Relaxed structures from a DFT study of these cases:
- an O vacancy with added 2 H near the interface of amorphous Al2O3 on amorphous InGaZn4O7
- an O vacancy near the interface of amorphous Al2O3 on amorphous InGaZn4O7

They can include metastable forms and reference structures, such as a clean host or a free molecule. Learned potentials proposed many of the starting structures, and made any amorphous part.

A periodic cell (Al52Ga11H2In11O154Zn44, charge +2), relaxed in HSE06:
274
Lattice="11 0 0 0 11 0 0 0 25.5228" pbc="T T T"
Al 3.615 1.33 0.018
Zn 3.562 4.361 0.043
Zn 0.554 1.326 0.162
O 5.506 3.865 0.166
O 8.577 7.768 0.176
Al 10.694 4.586 0.346
Zn 2.296 6.918 0.308
Zn 10.54 7.905 0.421
Zn 5.104 8.634 0.356
Ga 6.663 0.501 0.458
In 7.591 5.848 0.643
O 7.018 9.733 0.558
O 3.214 8.813 0.764
Zn 8.617 2.322 1.388
O 3.012 5.592 1.442
O 6.024 7.203 1.438
O 3.932 1.866 1.68
O 10.432 1.576 1.818
O 6.865 1.368 2.072
O 7.754 4 2.057
O 10.863 4.489 2.144
O 0.865 7.599 2.112
In 7.749 8.466 2.095
In 5.696 3.194 2.213
Zn 4.476 6.508 2.384
Zn 1.377 5.717 2.569
O 8.696 6.624 2.581
Zn 2.372 8.884 2.575
Zn 10.695 10.903 2.735
O 9.52 9.383 2.938
Ga 3.044 0.961 3.024
O 1.665 10.674 3.032
Zn 0.338 2.792 3.151
O 4.864 4.867 3.365
Zn 10.454 7.691 3.505
In 8.94 4.832 3.615
O 3.782 7.89 3.628
O 6.947 9.578 3.646
Zn 6.272 0.55 3.74
O 2.168 2.421 3.843
O 4.362 10.956 3.807
O 5.427 2.455 4.259
Zn 5.267 8.913 4.416
O 1.97 5.452 4.47
Ga 8.651 10.041 4.575
O 10.198 3.386 4.711
In 3.442 3.851 4.662
O 10.275 0.18 4.753
Zn 5.761 5.701 4.864
O 0.898 8.38 4.867
O 9.911 6.311 5.057
Zn 2.584 7.33 5.082
Zn 1.049 10.335 5.053
O 7.656 0.476 5.332
O 7.56 4.949 5.257
O 6.346 7.337 5.595
Zn 4.242 0.44 5.684
In 0.371 4.857 5.732
Zn 9.408 1.618 5.838
O 8.893 8.668 5.777
In 6.469 3.085 5.92
Ga 8.132 6.877 5.906
O 2.384 0.212 6.2
O 4.777 4.465 6.177
O 5.063 9.724 6.175
In 10.715 7.98 6.584
O 1.809 3.592 6.665
Zn 1.437 1.691 6.848
O 3.229 7.715 6.87
Zn 6.631 10.724 6.852
O 5.394 1.455 6.992
O 8.093 2.565 7.1
Zn 5.289 8.112 7.228
O 0.54 6.182 7.406
Zn 2.705 9.575 7.449
O 10.643 1.52 7.499
O 0.723 9.424 7.576
O 8.723 6.966 7.733
Zn 4.635 5.032 8.02
Zn 2.285 6.79 8.26
O 6.675 9.619 8.442
Zn 4.181 1.145 8.499
Zn 9.676 2.903 8.478
Ga 1.903 3.821 8.526
O 5.549 6.704 8.533
Zn 6.904 2.205 8.596
Zn 10.98 10.883 8.557
Zn 7.19 5.704 8.945
Zn 10.181 5.81 8.888
O 3.768 10.299 8.942
O 2.583 2.162 8.964
O 5.889 3.915 9.022
O 3.033 5.104 9.148
In 8.271 8.532 9.143
O 8.685 4.545 9.167
O 0.28 4 9.341
O 9.405 10.202 9.605
O 5.612 1.383 9.887
O 2.346 7.663 9.929
O 8.514 2.1 10.016
Zn 5.618 10.266 10.112
O 1.088 10.977 10.171
O 10.389 7.144 10.283
Zn 5.452 7.332 10.399
O 7.48 7.125 10.45
Ga 5.388 3.071 10.633
Ga 8.454 0.415 10.743
In 2.754 9.587 10.668
In 2.131 1.638 10.95
Ga 8.402 3.794 10.882
Ga 1.019 7.246 11.1
Zn 10.671 9.953 11.241
Zn 0.345 4.389 11.304
Zn 3.364 5.195 11.32
O 4.673 8.865 11.279
O 7.103 10.427 11.348
O 3.836 3.229 11.619
O 6.752 3.813 11.627
O 9.553 4.912 11.753
Zn 8.957 6.965 11.794
O 4.95 6.135 11.916
O 1.115 8.853 11.994
O 3.016 0.169 12.103
O 9.694 0.44 12.089
O 0.746 2.666 12.091
O 1.591 5.724 12.058
O 9.329 8.757 12.553
Zn 6.498 5.395 12.811
Ga 10.264 1.856 13.015
Zn 4.658 7.811 13.025
Zn 7.641 9.611 13.007
O 8.793 2.894 13.358
H 6.042 1.721 13.53
O 8.1 6.23 13.627
Zn 10.945 8.716 13.577
Zn 4.451 3.299 13.687
Zn 9.445 4.814 13.762
Al 2.969 10.922 13.796
O 2.939 7.324 13.93
Zn 1.567 2.929 14.07
Al 1.764 5.899 14.085
O 6.361 8.291 14.098
Ga 7.206 2.525 14.23
O 2.93 4.442 14.192
O 0.282 7.017 14.246
O 0.372 1.312 14.321
O 3.293 1.572 14.339
O 6.219 4.179 14.355
O 0.177 4.338 14.365
O 4.135 9.748 14.458
O 1.614 9.968 14.684
O 7.217 10.606 14.655
Al 7.63 7.326 14.978
Al 2.846 8.613 15.07
H 3.224 1.75 15.285
Al 5.764 9.765 15.265
Al 0.428 0.132 15.569
O 9.107 7.929 15.829
O 7.912 1.915 15.88
O 9.779 10.499 15.869
Al 8.142 0.197 15.987
O 1.481 5.784 16.029
Al 10.908 6.893 15.956
O 1.881 3.151 16.127
O 4.725 3.186 16.147
Al 5.942 4.79 16.06
O 4.39 5.709 16.087
Al 0.336 4.306 16.175
Al 3.233 4.314 16.155
O 6.938 6.359 16.269
O 9.938 5.53 16.498
O 5.32 0.169 16.561
O 3.112 8.203 16.704
O 6.277 8.863 16.712
O 7.375 4.121 17.011
O 0.363 8.316 16.983
Al 9.771 9.096 16.964
O 0.927 0.569 17.09
Al 4.837 1.765 17.199
O 10.734 3.122 17.292
Al 1.449 2.142 17.547
Al 8.477 5.409 17.503
Al 3.544 6.445 17.529
Al 7.786 2.501 17.582
O 7.733 10.957 17.713
O 3.242 1.556 17.9
O 3.12 4.693 17.95
Al 6.424 7.479 17.861
Al 1.867 8.572 17.964
Al 6.058 10.23 17.977
O 6.155 2.31 18.318
O 5.045 6.569 18.514
O 7.771 6.607 18.614
O 2.388 7.102 18.695
O 9.514 9.465 18.659
O 9.006 1.916 18.756
O 2.226 10.023 18.835
Al 10.357 3.182 19.049
O 9.16 4.558 19.021
O 6.01 8.84 19.117
Al 9.002 0.179 19.206
Al 3.274 0.387 19.215
O 1.296 2.875 19.162
O 5.053 0.143 19.293
Al 2.568 4.154 19.537
Al 5.743 3.115 19.82
Al 9.999 8.501 20.047
O 6.482 4.69 20.096
O 1.15 5.268 20.098
Al 8.234 5.601 20.142
Al 5.222 5.928 20.15
O 0.732 8.422 20.08
O 3.981 3.1 20.155
O 10.668 0.271 20.255
Al 2.028 6.912 20.387
Al 1.178 10.154 20.415
O 9.386 6.971 20.458
O 7.786 10.933 20.516
Al 5.038 8.641 20.589
O 3.594 5.556 20.678
Al 6.092 0.348 20.807
O 2.444 0.412 20.789
O 10.484 3.052 20.921
O 3.316 8.313 20.993
O 5.912 2.049 21.205
O 5.86 7.173 21.231
Al 0.592 4.32 21.434
Al 10.744 1.452 21.648
O 9.479 9.182 21.605
O 5.316 10.003 21.645
Al 4.241 2.619 21.895
O 8.405 5.536 22.015
O 2.211 3.746 22.077
O 1.842 6.624 22.164
Al 9.034 7.292 22.176
Al 8.418 10.518 22.2
O 0.939 10.058 22.341
O 9.243 1.148 22.513
Al 3.297 5.323 22.544
Al 2.339 0.307 22.573
O 3.946 1.129 22.796
O 4.722 4.072 22.847
Al 2.988 8.06 22.761
O 1.054 1.615 22.927
O 6.862 0.302 23.018
O 10.812 4.784 22.979
O 7.652 7.898 23.033
Al 5.983 7.216 23.107
O 4.217 6.817 23.194
Al 8.973 4.577 23.341
O 10.444 7.493 23.256
O 7.565 3.385 23.407
Al 10.624 9.305 23.369
Al 5.078 10.569 23.372
Al 7.905 1.663 23.535
O 3.256 9.834 23.482
Al 0.812 6.348 23.656
Al 1.631 3.265 23.782
O 8.984 9.947 23.865
Al 6.055 4.21 24.013
O 2.285 5.093 24.116
O 5.765 8.868 24.078
O 6.537 5.871 24.238
O 1.93 7.865 24.219
Al 7.722 8.896 24.535
O 3.001 2.72 24.757
Al 2.125 9.558 25
O 5.051 0.404 25.078
O 0.395 3.162 25.118
O 9.086 4.742 25.129
O 0.302 9.539 25.081
O 8.039 1.48 25.259
O 0.353 6.15 25.431
O 2.175 0.3 25.515

A periodic cell (Al52Ga11H2In11O154Zn44, charge +1, net moment 1 μB), relaxed in HSE06:
274
Lattice="11 0 0 0 11 0 0 0 25.5228" pbc="T T T"
Al 3.634 1.339 0.023
Zn 3.571 4.377 0.05
Zn 0.56 1.325 0.175
O 5.519 3.876 0.166
O 8.571 7.756 0.171
Al 10.697 4.574 0.332
Zn 2.248 6.969 0.366
Zn 10.525 7.902 0.418
Zn 5.1 8.639 0.366
Ga 6.655 0.496 0.499
O 7.019 9.729 0.563
In 7.585 5.827 0.664
O 3.213 8.839 0.776
Zn 8.617 2.308 1.398
O 2.994 5.603 1.426
O 6.016 7.202 1.419
O 3.956 1.865 1.68
O 10.427 1.556 1.809
O 6.874 1.363 2.101
O 7.765 3.988 2.051
O 10.864 4.472 2.116
O 0.869 7.601 2.082
In 7.74 8.451 2.105
In 5.719 3.196 2.251
Zn 4.459 6.527 2.366
Zn 1.356 5.698 2.561
O 8.669 6.593 2.558
Zn 2.361 8.898 2.602
Zn 10.676 10.894 2.761
O 9.52 9.351 2.947
Ga 3.043 0.964 3.017
O 1.658 10.687 3.022
Zn 0.318 2.788 3.148
O 4.863 4.875 3.291
Zn 10.468 7.675 3.499
In 8.921 4.819 3.632
O 3.781 7.906 3.618
O 6.944 9.581 3.63
O 4.379 0.006 3.817
Zn 6.29 0.643 3.842
O 2.162 2.437 3.786
O 5.52 2.541 4.339
O 1.94 5.461 4.439
Zn 5.273 8.94 4.423
In 3.426 3.858 4.598
Ga 8.622 10.002 4.593
O 10.183 3.391 4.68
O 10.246 0.16 4.761
Zn 5.731 5.722 4.816
O 0.91 8.389 4.832
O 9.939 6.312 5.021
Zn 2.59 7.31 5.07
Zn 1.02 10.342 5.079
O 7.553 5.017 5.266
O 7.645 0.417 5.356
O 6.314 7.369 5.549
Zn 4.199 0.456 5.692
In 0.363 4.831 5.723
O 8.887 8.63 5.803
Zn 9.371 1.555 5.902
Ga 8.091 6.854 5.888
O 4.606 4.643 6.065
O 2.349 0.202 6.2
In 6.394 3.228 6.166
O 5.03 9.733 6.186
In 10.733 7.944 6.542
O 1.758 3.576 6.667
O 3.185 7.727 6.86
Zn 6.572 10.803 6.887
O 5.311 1.456 6.973
Zn 1.45 1.656 6.996
O 8.138 2.473 7.13
Zn 5.247 8.111 7.199
O 0.512 6.165 7.407
Zn 2.703 9.592 7.452
O 10.631 1.473 7.565
O 0.703 9.396 7.561
O 8.647 6.866 7.718
Zn 4.617 5.12 7.95
O 6.185 4.039 8.195
Zn 2.255 6.799 8.252
Zn 4.165 1.19 8.508
Zn 9.659 2.871 8.532
Ga 1.917 3.823 8.517
O 5.526 6.761 8.527
O 6.685 9.677 8.451
Zn 10.936 10.821 8.574
Zn 6.968 2.362 8.762
Zn 7.237 5.626 8.811
O 2.479 2.095 8.867
Zn 10.188 5.742 8.913
In 8.235 8.492 9.048
O 3.761 10.322 8.954
O 3.053 5.116 9.104
O 8.737 4.481 9.334
O 0.332 4.009 9.396
O 9.377 10.123 9.645
O 5.604 1.442 9.854
O 2.34 7.671 9.928
O 8.515 2.063 10.1
Zn 5.623 10.246 10.079
O 10.409 7.13 10.248
O 1.064 10.928 10.177
O 7.459 7.111 10.384
Zn 5.445 7.29 10.385
In 2.754 9.583 10.678
Ga 8.463 0.363 10.779
In 2.058 1.634 10.93
Ga 8.395 3.722 11.084
Ga 1.024 7.223 11.09
Ga 5.302 2.586 11.239
Zn 3.393 5.124 11.225
O 4.689 8.86 11.244
Zn 0.335 4.392 11.347
Zn 10.68 9.901 11.256
O 3.58 3.17 11.386
O 6.584 3.923 11.378
O 7.023 10.529 11.417
Zn 8.908 6.955 11.673
O 9.552 4.988 11.832
O 4.881 6.148 11.942
O 2.999 0.15 12.074
O 9.711 0.349 12.124
O 0.672 2.649 12.104
O 1.627 5.732 12.087
O 1.069 8.79 12.053
O 9.255 8.666 12.571
H 5.696 1.729 12.798
Zn 6.41 5.336 12.787
Ga 10.215 1.847 12.996
O 8.61 2.774 12.978
Zn 4.682 7.876 12.981
Zn 7.616 9.607 13.001
H 6.219 1.537 13.569
Zn 10.853 8.561 13.585
O 7.954 6.223 13.659
Al 2.982 0.062 13.801
Zn 9.607 5.256 13.791
O 2.961 7.462 13.912
Al 1.939 6.003 14.032
Zn 1.522 2.843 14.145
O 6.31 8.356 14.092
Zn 4.337 3.137 14.173
O 2.816 4.422 14.23
O 0.208 6.815 14.243
O 3.143 1.666 14.334
Ga 7.393 2.629 14.328
O 0.2 1.321 14.394
O 6.176 4.059 14.353
O 10.789 4.012 14.487
O 4.159 9.874 14.46
O 1.633 10.022 14.701
O 7.232 10.643 14.652
Al 7.525 7.351 14.99
Al 2.899 8.747 15.071
Al 5.769 9.824 15.269
Al 0.422 0.106 15.571
O 8.995 7.899 15.846
O 8.017 1.891 15.879
O 1.702 5.881 15.946
O 9.802 10.424 15.886
Al 8.186 0.16 15.997
Al 0.17 6.774 16.034
Al 5.887 4.81 16.087
O 4.326 5.712 16.061
O 4.642 3.258 16.207
Al 10.931 3.987 16.214
Al 2.988 4.446 16.176
O 1.585 3.248 16.307
O 6.774 6.408 16.251
O 5.379 0.204 16.577
O 10.108 5.561 16.697
O 3.15 8.282 16.7
O 6.268 8.892 16.704
O 7.447 4.186 16.92
O 0.392 8.295 16.951
Al 9.748 9.005 16.955
O 0.896 0.587 17.104
Al 4.904 1.801 17.174
O 9.964 3.046 17.279
Al 3.545 6.48 17.505
Al 1.668 2.015 17.578
Al 8.082 2.62 17.561
Al 8.566 5.385 17.591
O 7.801 10.89 17.718
Al 6.415 7.469 17.819
Al 1.894 8.611 17.942
O 3.332 1.53 17.965
O 3.085 4.729 17.97
Al 6.109 10.235 17.983
O 6.26 2.372 18.233
O 5.035 6.566 18.503
O 7.771 6.601 18.596
O 2.379 7.129 18.672
O 9.564 9.412 18.668
O 2.257 10.038 18.846
O 8.901 1.855 19.015
O 1.152 2.938 18.981
Al 10.26 3.093 19.122
O 9.117 4.536 19.138
O 6.011 8.824 19.102
Al 8.994 0.108 19.235
O 5.137 0.152 19.322
Al 3.372 0.336 19.271
Al 2.536 4.179 19.535
Al 5.78 3.095 19.752
O 3.984 3.101 20.126
O 6.463 4.692 20.093
O 1.136 5.277 20.101
Al 5.2 5.919 20.134
O 0.762 8.415 20.105
Al 10.031 8.486 20.076
Al 8.173 5.626 20.188
O 10.706 0.241 20.278
Al 2.038 6.924 20.378
Al 1.207 10.148 20.436
O 9.36 6.979 20.478
Al 5.065 8.628 20.585
O 7.799 10.811 20.55
O 3.574 5.561 20.666
O 2.48 0.411 20.801
Al 6.146 0.334 20.872
O 10.54 3.021 20.956
O 3.334 8.309 20.986
O 5.944 2.058 21.167
O 5.875 7.15 21.218
Al 0.576 4.348 21.451
O 9.544 9.175 21.645
Al 10.764 1.419 21.676
O 5.311 9.985 21.654
Al 4.297 2.616 21.864
O 8.376 5.553 22.045
O 2.194 3.754 22.054
O 1.844 6.634 22.161
Al 9.044 7.293 22.202
Al 8.438 10.481 22.226
O 0.976 10.053 22.358
O 9.254 1.124 22.527
Al 3.294 5.318 22.536
Al 2.372 0.31 22.59
O 3.984 1.136 22.781
O 4.73 4.072 22.828
Al 2.997 8.058 22.761
O 1.085 1.601 22.935
O 6.861 0.307 22.98
O 10.787 4.811 22.976
O 7.649 7.933 23.014
Al 5.992 7.21 23.103
O 4.226 6.811 23.177
O 10.453 7.489 23.281
O 7.566 3.374 23.402
Al 8.959 4.582 23.354
Al 10.641 9.301 23.375
Al 5.086 10.555 23.382
Al 7.911 1.653 23.541
O 3.277 9.836 23.486
Al 0.828 6.347 23.666
Al 1.659 3.254 23.776
O 8.989 9.941 23.89
Al 6.055 4.21 24.013
O 2.284 5.081 24.098
O 5.767 8.861 24.085
O 6.554 5.87 24.225
O 1.95 7.864 24.225
Al 7.719 8.891 24.551
O 3.031 2.728 24.752
Al 2.135 9.566 25.004
O 5.063 0.401 25.077
O 0.404 3.154 25.094
O 9.082 4.731 25.132
O 0.314 9.538 25.083
O 8.021 1.467 25.262
O 0.351 6.144 25.425
O 2.188 0.315 25.493

A periodic cell (Al52Ga11H2In11O154Zn44), relaxed in HSE06:
274
Lattice="11 0 0 0 11 0 0 0 25.5228" pbc="T T T"
Al 3.64 1.333 0.026
Zn 3.573 4.373 0.052
Zn 0.566 1.321 0.172
O 5.519 3.864 0.17
O 8.577 7.752 0.168
Al 10.707 4.567 0.328
Zn 2.253 6.968 0.364
Zn 10.53 7.899 0.423
Zn 5.102 8.634 0.359
Ga 6.665 0.496 0.5
O 7.031 9.73 0.553
In 7.593 5.823 0.666
O 3.217 8.837 0.774
Zn 8.616 2.312 1.407
O 2.991 5.602 1.426
O 6.01 7.199 1.417
O 3.951 1.859 1.684
O 10.428 1.558 1.801
O 6.87 1.365 2.101
O 7.759 3.988 2.056
O 10.867 4.469 2.111
O 0.862 7.603 2.082
In 7.735 8.448 2.095
In 5.709 3.195 2.259
Zn 4.453 6.529 2.37
O 8.655 6.588 2.548
Zn 1.348 5.702 2.559
Zn 2.357 8.902 2.598
Zn 10.681 10.89 2.744
O 9.516 9.353 2.915
Ga 3.032 0.965 3.025
O 1.652 10.686 3.012
Zn 0.303 2.788 3.151
O 4.84 4.87 3.291
Zn 10.459 7.683 3.508
In 8.904 4.826 3.642
O 3.77 7.911 3.617
O 6.93 9.591 3.602
O 4.366 0.011 3.826
Zn 6.27 0.649 3.845
O 2.149 2.443 3.779
O 5.522 2.543 4.338
O 1.922 5.479 4.436
Zn 5.272 8.94 4.423
In 3.387 3.87 4.617
Ga 8.606 10.018 4.556
O 10.227 0.168 4.731
O 10.161 3.39 4.678
Zn 5.708 5.723 4.812
O 0.878 8.386 4.839
O 9.926 6.303 5.006
Zn 2.568 7.332 5.072
Zn 0.98 10.333 5.101
O 7.634 0.42 5.342
O 7.535 5.035 5.271
O 6.278 7.376 5.536
Zn 4.188 0.447 5.712
In 0.344 4.843 5.724
O 8.868 8.625 5.727
Zn 9.344 1.56 5.883
Ga 8.054 6.877 5.881
O 4.591 4.649 6.058
O 2.33 0.201 6.177
In 6.374 3.232 6.166
O 5.064 9.752 6.176
O 1.748 3.591 6.637
In 10.677 7.948 6.553
O 3.162 7.776 6.853
Zn 6.583 10.827 6.905
O 5.292 1.464 6.987
Zn 1.434 1.664 6.973
O 8.092 2.442 7.131
Zn 5.224 8.151 7.214
O 0.484 6.185 7.399
O 10.603 1.486 7.524
O 0.642 9.441 7.519
Zn 2.642 9.617 7.473
O 8.643 6.939 7.7
Zn 4.611 5.142 7.945
O 6.178 4.063 8.174
Zn 2.23 6.825 8.234
Zn 4.14 1.2 8.532
Zn 9.631 2.876 8.488
Ga 1.921 3.817 8.511
O 5.528 6.789 8.517
O 6.679 9.702 8.474
Zn 10.899 10.854 8.573
O 2.417 2.058 8.781
Zn 6.895 2.362 8.767
Zn 7.228 5.668 8.778
Zn 10.21 5.754 8.937
O 3.73 10.323 8.95
O 3.022 5.164 9.023
In 8.224 8.512 9.111
O 8.732 4.509 9.227
O 0.33 4.008 9.387
O 9.353 10.166 9.65
O 5.557 1.465 9.89
O 2.293 7.689 9.914
O 8.484 2.091 10.078
Zn 5.598 10.274 10.106
O 1.024 10.947 10.167
O 10.371 7.141 10.271
O 7.463 7.101 10.407
Zn 5.452 7.299 10.39
In 2.733 9.595 10.69
Ga 8.424 0.399 10.781
In 2.004 1.655 10.902
Ga 8.338 3.781 10.958
O 3.441 3.248 11.084
Ga 0.991 7.248 11.104
Zn 3.345 5.176 11.196
O 4.67 8.865 11.243
Ga 5.187 2.651 11.258
O 6.552 3.955 11.303
Zn 10.643 9.938 11.279
Zn 0.331 4.38 11.36
O 7.016 10.518 11.425
O 9.517 4.935 11.774
Zn 8.898 6.939 11.764
O 4.866 6.146 11.908
O 1.078 8.835 12.026
O 2.971 0.182 12.065
O 9.652 0.398 12.137
O 0.625 2.638 12.113
O 1.593 5.744 12.076
O 9.293 8.704 12.563
H 5.117 2.071 12.71
Zn 6.369 5.301 12.787
Ga 10.168 1.87 13.044
Zn 4.691 7.851 12.987
Zn 7.644 9.623 13.017
O 8.602 2.866 13.161
O 7.988 6.205 13.611
Zn 10.894 8.652 13.605
Al 2.984 0.046 13.795
Zn 9.343 4.831 13.753
O 2.995 7.395 13.919
Al 1.906 5.958 14.034
Zn 4.411 3.001 14.135
O 6.327 8.32 14.08
H 6.101 1.497 14.196
Zn 1.535 2.832 14.16
O 2.874 4.401 14.213
O 0.338 6.964 14.263
O 0.185 1.325 14.407
O 3.093 1.617 14.412
Ga 7.247 2.504 14.375
O 6.229 4.141 14.376
O 4.161 9.845 14.45
O 10.908 4.134 14.473
O 1.623 9.995 14.68
O 7.306 10.533 14.718
Al 7.572 7.328 14.961
Al 2.891 8.706 15.04
Al 5.781 9.796 15.271
Al 0.452 0.118 15.581
O 9.015 7.931 15.827
O 8.112 1.872 15.918
O 9.847 10.433 15.927
Al 8.225 0.15 16.033
O 1.584 5.735 15.975
Al 0.133 6.822 15.994
Al 5.92 4.819 16.059
O 4.344 5.718 16.073
O 4.678 3.25 16.193
Al 0.102 4.161 16.221
Al 3.064 4.398 16.151
O 1.665 3.213 16.294
O 6.832 6.409 16.256
O 5.405 0.187 16.579
O 10.075 5.637 16.689
O 3.125 8.232 16.671
O 6.193 8.854 16.722
O 7.461 4.186 16.934
O 0.398 8.291 16.981
Al 9.763 9.008 16.969
O 0.956 0.562 17.116
Al 4.95 1.793 17.16
O 10.09 3.161 17.255
Al 8.18 2.655 17.523
Al 3.572 6.457 17.521
Al 1.713 2.005 17.562
Al 8.571 5.396 17.582
O 7.818 10.811 17.737
Al 6.432 7.455 17.825
Al 1.909 8.591 17.928
O 3.378 1.521 17.968
O 3.123 4.714 17.968
Al 6.115 10.204 17.979
O 6.302 2.347 18.238
O 5.056 6.56 18.521
O 7.782 6.593 18.619
O 2.409 7.123 18.682
O 9.601 9.396 18.69
O 9.008 1.827 18.923
O 2.281 10.007 18.853
O 1.214 2.917 18.987
Al 10.327 3.11 19.081
O 9.123 4.516 19.137
O 6.058 8.809 19.129
Al 9.02 0.09 19.217
O 5.149 0.119 19.324
Al 3.388 0.318 19.259
Al 2.566 4.16 19.528
Al 5.81 3.08 19.738
O 4.015 3.095 20.134
O 6.481 4.677 20.108
O 1.159 5.265 20.093
Al 5.222 5.905 20.145
O 0.787 8.393 20.14
Al 10.059 8.463 20.087
Al 8.192 5.608 20.186
O 10.733 0.221 20.294
Al 2.059 6.913 20.381
Al 1.232 10.129 20.439
O 9.392 6.954 20.489
Al 5.093 8.617 20.593
O 7.834 10.838 20.553
O 3.594 5.552 20.676
Al 6.165 0.319 20.844
O 2.506 0.391 20.8
O 10.565 3.015 20.933
O 3.362 8.3 20.999
O 5.972 2.04 21.161
O 5.889 7.135 21.235
Al 0.591 4.342 21.443
O 9.552 9.162 21.648
Al 10.784 1.419 21.663
O 5.348 9.977 21.659
Al 4.336 2.602 21.859
O 2.203 3.753 22.058
O 8.379 5.545 22.051
O 1.86 6.621 22.164
Al 9.054 7.282 22.206
Al 8.463 10.488 22.224
O 1.001 10.037 22.372
O 9.279 1.131 22.535
Al 3.306 5.306 22.538
Al 2.393 0.301 22.586
O 4.006 1.129 22.78
O 4.745 4.058 22.833
Al 3.015 8.048 22.764
O 1.105 1.594 22.927
O 6.888 0.297 23.003
O 10.795 4.802 22.97
O 7.662 7.919 23.024
Al 6.004 7.198 23.11
O 4.238 6.797 23.192
O 10.465 7.479 23.283
O 7.576 3.365 23.41
Al 8.969 4.574 23.355
Al 10.657 9.29 23.375
Al 5.109 10.553 23.381
Al 7.932 1.647 23.549
O 3.299 9.829 23.49
Al 0.839 6.337 23.664
Al 1.671 3.244 23.77
O 9.01 9.936 23.888
Al 6.065 4.199 24.02
O 2.293 5.073 24.102
O 5.779 8.853 24.086
O 6.563 5.858 24.236
O 1.961 7.86 24.223
Al 7.732 8.891 24.546
O 3.039 2.721 24.753
Al 2.143 9.562 24.997
O 5.072 0.398 25.082
O 0.412 3.148 25.086
O 9.091 4.723 25.133
O 0.324 9.529 25.086
O 8.038 1.466 25.272
O 0.359 6.139 25.424
O 2.193 0.311 25.485
